Relaxed crystal structures

V3AuN (Pm-3m), relaxed in PBEsol:
{"group": "Pm-3m", "cell": {"a": 3.921}, "sites": [["V", "3c", 0, 0.5, 0.5], ["Au", "1a", 0, 0, 0], ["N", "1b", 0.5, 0.5, 0.5]]}

Nb3BN (Cmcm), relaxed in PBEsol:
{"group": "Cmcm", "cell": {"a": 3.198, "b": 10.049, "c": 7.755}, "sites": [["Nb", "4c", 0, 0.0773, 0.25], ["Nb", "8f", 0, 0.3597, 0.0645], ["B", "4c", 0, 0.7408, 0.25], ["N", "4a", 0, 0, 0]]}

Cr3BN (Cmcm), relaxed in PBEsol:
{"group": "Cmcm", "cell": {"a": 2.834, "b": 9.041, "c": 6.872}, "sites": [["Cr", "4c", 0, 0.0851, 0.25], ["Cr", "8f", 0, 0.3581, 0.0624], ["B", "4c", 0, 0.7453, 0.25], ["N", "4a", 0, 0, 0]]}
